Relaxed structures: P63/m Si3N4(10-10) on P42/mnm GeO2(100)

3 cells of Si3N4(10-10) on 5 of GeO2(100), with [0001] along [001]; the film is strained by −0.9% and −3.5% in the plane and +1.9% along its normal. The learned potential PET-MAD placed the film on the substrate, for up to three pairs of terminations. DFT then relaxed up to 6 Å on each side of the interface, with the rest of the substrate held and the rest of the film rigid, and the same atoms of each slab alone.

The interface (40 Ge, 72 N, 80 O and 54 Si atoms), relaxed in r2SCAN+rVV10:
246
Lattice="2.8753 0 0 0 21.9978 0 0 0 51.2" pbc="T T F"
O 2.874 1.603 6.844
O 2.874 6.002 6.844
O 2.874 10.402 6.844
O 2.874 14.802 6.844
O 2.874 19.201 6.844
Ge 1.437 2.125 7.816
Ge 1.437 6.524 7.816
Ge 1.437 10.924 7.816
Ge 1.437 15.323 7.816
Ge 1.437 19.723 7.816
O 0 3.203 8.587
O 0 7.603 8.587
O 0 12.002 8.587
O 0 16.402 8.587
O 0 20.802 8.587
O 1.438 0.923 9.201
O 1.438 5.323 9.201
O 1.438 9.722 9.201
O 1.438 14.122 9.201
O 1.438 18.521 9.201
Ge 0 0.002 10.015
Ge 0 4.402 10.015
Ge 0 8.802 10.015
Ge 0 13.201 10.015
Ge 0 17.601 10.015
O 1.438 3.545 10.86
O 1.438 7.944 10.86
O 1.438 12.344 10.86
O 1.438 16.743 10.86
O 1.438 21.143 10.86
O 0 1.345 11.367
O 0 5.744 11.367
O 0 10.144 11.367
O 0 14.544 11.367
O 0 18.943 11.367
Ge 1.438 2.2 12.218
Ge 1.438 6.599 12.218
Ge 1.438 10.999 12.218
Ge 1.438 15.399 12.218
Ge 1.438 19.798 12.218
O 0 3.055 13.073
O 0 7.455 13.073
O 0 11.855 13.073
O 0 16.254 13.073
O 0 20.654 13.073
O 1.438 0.856 13.562
O 1.438 5.255 13.562
O 1.438 9.655 13.562
O 1.438 14.054 13.562
O 1.438 18.454 13.562
Ge 0 0 14.418
Ge 0 4.4 14.418
Ge 0 8.799 14.418
Ge 0 13.199 14.418
Ge 0 17.598 14.418
O 1.438 3.544 15.273
O 1.438 7.943 15.273
O 1.438 12.343 15.273
O 1.438 16.743 15.273
O 1.438 21.142 15.273
O 0 1.344 15.762
O 0 5.744 15.762
O 0 10.143 15.762
O 0 14.543 15.762
O 0 18.942 15.762
Ge 1.438 2.2 16.617
Ge 1.438 6.599 16.617
Ge 1.438 10.999 16.617
Ge 1.438 15.399 16.617
Ge 1.438 19.798 16.617
O 0 3.055 17.473
O 0 7.455 17.473
O 0 11.855 17.473
O 0 16.254 17.473
O 0 20.654 17.473
O 1.438 0.856 17.962
O 1.438 5.255 17.962
O 1.438 9.655 17.962
O 1.438 14.054 17.962
O 1.438 18.454 17.962
Ge 0 0 18.817
Ge 0 4.4 18.817
Ge 0 8.799 18.817
Ge 0 13.199 18.817
Ge 0 17.598 18.817
O 1.437 3.542 19.639
O 1.438 16.755 19.614
O 1.437 7.952 19.681
O 1.438 12.343 19.739
O 1.438 21.124 19.693
O 2.875 14.571 20.096
O 2.869 1.327 20.169
O 0.005 5.738 20.175
O 0.003 18.899 20.231
O 0.002 10.129 20.317
Ge 1.437 15.462 20.91
Ge 1.432 2.232 20.971
Ge 1.442 6.573 21.044
Ge 1.439 11.001 21.137
Ge 1.44 19.756 21.075
O 2.875 16.327 21.737
O 2.869 3.114 21.773
O 0.005 7.517 21.852
O 0.003 20.694 21.901
O 0.002 11.869 22.115
O 1.439 14.158 22.234
O 1.441 0.996 22.428
O 1.431 5.373 22.461
O 1.438 18.577 22.569
O 1.44 9.683 22.73
Ge 0.003 0.028 23.135
Ge 0.002 13.4 23.145
Ge 2.87 4.252 23.239
Ge 0.002 8.617 23.313
Ge 0.001 17.416 23.268
O 1.438 16.607 23.972
O 1.432 3.59 24.055
O 1.44 7.648 24.195
O 1.441 21.393 24.223
O 1.44 13.306 24.389
Si 1.439 6.721 25.69
N 0.001 5.804 25.796
Si 1.439 21.252 25.966
Si 1.439 13.741 26.121
N 0.001 10.262 26.343
N 0.001 17.763 26.282
N 0.002 20.451 26.295
N 0.001 3.167 26.386
N 0.001 13.02 26.542
N 1.439 15.358 26.519
N 1.439 0.807 26.578
N 1.439 7.911 26.853
Si 0.001 16.237 26.971
Si 0.002 1.655 27.059
Si 0.001 4.588 27.226
Si 0.001 8.807 27.185
Si 0.001 11.537 27.438
Si 0.001 19.052 27.353
N 1.439 4.82 28.213
N 1.438 19.201 28.33
N 1.439 11.691 28.396
N 0.001 16.332 28.734
N 0.001 1.693 28.8
N 0.001 9.031 28.883
Si 1.439 1.791 29.74
Si 1.439 16.434 29.699
Si 1.438 9.124 29.798
Si 1.439 4.774 29.988
Si 1.438 12.04 30.08
Si 1.438 19.381 30.054
N 0.001 5.546 30.519
N 0.001 12.864 30.533
N 0.001 20.19 30.55
N 1.438 3.196 30.728
N 1.438 17.809 30.747
N 1.438 10.499 30.798
N 1.439 0.509 30.883
N 1.439 7.834 30.908
N 1.439 15.162 30.859
Si 0.001 7.042 31.354
Si 0.001 14.375 31.354
Si 0.001 21.707 31.354
Si 1.438 2.926 32.468
Si 1.438 10.259 32.468
Si 1.438 17.591 32.468
N 0.001 2.151 32.99
N 0.001 9.483 32.99
N 0.001 16.816 32.99
N 0.001 6.82 33.063
N 0.001 14.153 33.063
N 0.001 21.485 33.063
N 1.439 4.457 33.241
N 1.439 11.79 33.241
N 1.439 19.122 33.241
Si 0.001 5.25 33.732
Si 0.001 12.582 33.732
Si 0.001 19.915 33.732
Si 2.875 0.846 34.104
Si 2.875 8.179 34.104
Si 2.875 15.511 34.104
N 1.437 0.902 35.063
N 1.437 8.234 35.063
N 1.437 15.567 35.063
N 0 5.397 35.459
N 0 12.729 35.459
N 0 20.062 35.459
Si 1.438 5.456 36.419
Si 1.438 12.789 36.419
Si 1.438 20.122 36.419
Si 1.437 1.053 36.79
Si 1.437 8.385 36.79
Si 1.437 15.718 36.79
N 2.874 1.848 37.278
N 2.874 9.181 37.278
N 2.874 16.513 37.278
N 1.438 4.153 37.536
N 1.437 6.815 37.461
N 1.438 11.485 37.536
N 1.437 14.148 37.461
N 1.438 18.818 37.536
N 1.437 21.48 37.461
Si 0.001 3.376 38.056
Si 0.001 10.708 38.056
Si 0.001 18.041 38.056
Si 1.438 6.593 39.17
Si 1.438 13.925 39.17
Si 1.438 21.258 39.17
N 0.001 5.792 39.606
N 0.001 13.125 39.606
N 0.001 20.458 39.606
N 0.001 3.088 39.765
N 0.001 10.421 39.765
N 0.001 17.754 39.765
N 1.438 0.719 40.118
N 1.438 8.052 40.118
N 1.438 15.385 40.118
Si 0 1.563 40.547
Si 0 8.896 40.547
Si 0 16.229 40.547
Si 2.875 4.504 40.713
Si 2.875 11.836 40.713
Si 2.875 19.169 40.713
N 1.437 4.577 41.618
N 1.437 11.91 41.618
N 1.437 19.242 41.618
N 0 1.794 42.343
N 0 9.126 42.343
N 0 16.459 42.343
Si 1.438 2.413 43.321
Si 1.437 5.09 43.291
Si 1.438 9.745 43.321
Si 1.437 12.423 43.291
Si 1.438 17.078 43.321
Si 1.437 19.755 43.291
N 2.874 6.064 43.43
N 2.874 13.396 43.43
N 2.874 20.729 43.43
Si 0 0.35 43.739
Si 0 7.683 43.739
Si 0 15.016 43.739
N 1.434 3.746 44.213
N 1.434 11.078 44.213
N 1.434 18.411 44.213
N 1.438 0.96 44.337
N 1.438 8.292 44.337
N 1.438 15.625 44.337

The strained slab of P63/m Si3N4(10-10) alone (72 N and 54 Si atoms), relaxed in r2SCAN+rVV10:
126
Lattice="2.8753 0 0 0 21.9978 0 0 0 32" pbc="T T F"
N 0.004 5.404 6.91
N 0.004 12.737 6.91
N 0.004 20.069 6.909
N 0.004 2.624 7.043
N 0.004 9.957 7.043
N 0.004 17.29 7.043
Si 1.442 6.029 7.481
Si 1.442 13.362 7.481
Si 1.442 20.694 7.481
N 1.442 0.306 7.818
N 1.442 7.639 7.819
N 1.442 14.972 7.819
Si 0.004 3.952 7.933
Si 0.004 11.284 7.933
Si 0.004 18.617 7.933
Si 0.004 1.282 7.953
Si 0.004 8.615 7.953
Si 0.004 15.948 7.953
N 1.442 4.557 8.912
N 1.442 11.89 8.912
N 1.442 19.223 8.912
N 0.004 1.768 9.639
N 0.004 9.1 9.639
N 0.004 16.433 9.639
Si 1.442 1.841 10.544
Si 1.442 9.173 10.544
Si 1.442 16.506 10.544
Si 1.442 4.78 10.706
Si 1.442 12.113 10.706
Si 1.442 19.446 10.706
N 0.004 5.627 11.142
N 0.004 12.96 11.142
N 0.004 20.292 11.142
N 1.442 3.258 11.498
N 1.442 10.591 11.498
N 1.442 17.923 11.498
N 1.442 0.557 11.662
N 1.442 7.889 11.662
N 1.442 15.222 11.662
Si 0.004 7.087 12.091
Si 0.004 14.419 12.091
Si 0.004 21.752 12.091
Si 1.442 2.971 13.205
Si 1.442 10.304 13.205
Si 1.442 17.636 13.205
N 0.004 2.196 13.726
N 0.004 9.528 13.726
N 0.004 16.861 13.726
N 0.005 6.865 13.799
N 0.005 14.198 13.799
N 0.005 21.53 13.799
N 1.442 4.502 13.977
N 1.442 11.834 13.977
N 1.442 19.167 13.977
Si 0.004 5.294 14.468
Si 0.004 12.627 14.468
Si 0.004 19.96 14.468
Si 0.003 0.891 14.84
Si 0.003 8.224 14.84
Si 0.003 15.556 14.84
N 1.44 0.947 15.8
N 1.44 8.279 15.8
N 1.44 15.612 15.8
N 0.004 5.441 16.196
N 0.004 12.774 16.196
N 0.004 20.107 16.196
Si 1.441 5.501 17.155
Si 1.441 12.834 17.155
Si 1.441 20.167 17.155
Si 1.44 1.098 17.526
Si 1.44 8.43 17.526
Si 1.44 15.763 17.526
N 0.002 1.893 18.014
N 0.002 9.225 18.014
N 0.002 16.558 18.014
N 1.44 6.86 18.197
N 1.44 14.193 18.197
N 1.44 21.525 18.197
N 1.442 4.197 18.272
N 1.442 11.53 18.272
N 1.442 18.863 18.272
Si 0.004 3.421 18.792
Si 0.004 10.753 18.792
Si 0.004 18.086 18.792
Si 1.442 6.638 19.906
Si 1.442 13.97 19.906
Si 1.442 21.303 19.906
N 0.004 5.837 20.342
N 0.004 13.17 20.342
N 0.004 20.503 20.342
N 0.004 3.133 20.501
N 0.004 10.466 20.501
N 0.004 17.798 20.501
N 1.441 0.764 20.855
N 1.441 8.097 20.855
N 1.441 15.429 20.855
Si 0.003 1.608 21.283
Si 0.003 8.941 21.283
Si 0.003 16.274 21.283
Si 0.003 4.549 21.449
Si 0.003 11.881 21.449
Si 0.003 19.214 21.449
N 1.44 4.622 22.355
N 1.44 11.955 22.355
N 1.44 19.287 22.355
N 0.003 1.839 23.079
N 0.003 9.171 23.079
N 0.003 16.504 23.079
Si 1.44 5.135 24.028
Si 1.44 12.467 24.028
Si 1.44 19.8 24.028
Si 1.442 2.458 24.058
Si 1.442 9.79 24.058
Si 1.442 17.123 24.058
N 0.002 6.108 24.167
N 0.002 13.441 24.167
N 0.002 20.774 24.167
Si 0.003 0.395 24.476
Si 0.003 7.728 24.476
Si 0.003 15.061 24.476
N 1.437 3.791 24.949
N 1.437 11.123 24.949
N 1.437 18.456 24.949
N 1.441 1.004 25.073
N 1.441 8.337 25.073
N 1.441 15.67 25.073
